Relaxed crystal structures

NiFe2TcO6 (R3), relaxed in r2SCAN+U:
{"group": "R3", "cell": {"a": 5.076, "c": 13.874}, "sites": [["Fe", "3a", 0, 0, 0.355], ["Fe", "3a", 0, 0, 0.6407], ["Tc", "3a", 0, 0, 0.1507], ["Ni", "3a", 0, 0, 0.846], ["O", "9b", 0.2982, 0.9932, 0.2463], ["O", "9b", 0.6852, 0.9927, 0.7458]]}

CdNiTc2O6 (R3), relaxed in r2SCAN+U:
{"group": "R3", "cell": {"a": 5.288, "c": 13.8}, "sites": [["Tc", "3a", 0, 0, 0], ["Tc", "3a", 0, 0, 0.5091], ["Ni", "3a", 0, 0, 0.3056], ["Cd", "3a", 0, 0, 0.7748], ["O", "9b", 0.0737, 0.35, 0.0783], ["O", "9b", 0.6645, 0.9661, 0.5843]]}

Ni3Fe9O16 (P2), relaxed in r2SCAN+U:
{"group": "P2", "cell": {"a": 5.941, "b": 5.931, "c": 8.372, "beta": 89.6}, "sites": [["Fe", "1a", 0, 0.248, 0], ["Ni", "1b", 0, 0.7584, 0.5], ["Ni", "2e", 0.7544, 0.006, 0.2505], ["Fe", "1c", 0.5, 0.2478, 0], ["Fe", "1d", 0.5, 0.7645, 0.5], ["Fe", "2e", 0.7583, 0.507, 0.2507], ["Fe", "2e", 0.2518, 0.2567, 0.377], ["Fe", "2e", 0.7451, 0.7534, 0.8728], ["O", "2e", 0.992, 0.2622, 0.2501], ["O", "2e", 0.0107, 0.7511, 0.7467], ["O", "2e", 0.7452, 0.9938, 0.4968], ["O", "2e", 0.2581, 0.0141, 0.9964], ["O", "2e", 0.5162, 0.262, 0.2429], ["O", "2e", 0.487, 0.7509, 0.7403], ["O", "2e", 0.7441, 0.5187, 0.4919], ["O", "2e", 0.258, 0.4969, 0.9896]]}

NiCoFeO4 (P4122), relaxed in r2SCAN+U:
{"group": "P4_122", "cell": {"a": 5.926, "c": 8.166}, "sites": [["Ni", "4a", 0, 0.2474, 0], ["Fe", "4b", 0.5, 0.2412, 0], ["Co", "4c", 0.251, 0.251, 0.375], ["O", "8d", 0.9858, 0.2533, 0.2508], ["O", "8d", 0.5153, 0.2563, 0.2459]]}

Ni2FeOsO6 (R3), relaxed in r2SCAN+U:
{"group": "R3", "cell": {"a": 5.068, "c": 13.831}, "sites": [["Fe", "3a", 0, 0, 0.356], ["Ni", "3a", 0, 0, 0.6463], ["Os", "3a", 0, 0, 0.1539], ["Ni", "3a", 0, 0, 0.8484], ["O", "9b", 0.2949, 0.9996, 0.2471], ["O", "9b", 0.675, 0.9875, 0.7487]]}
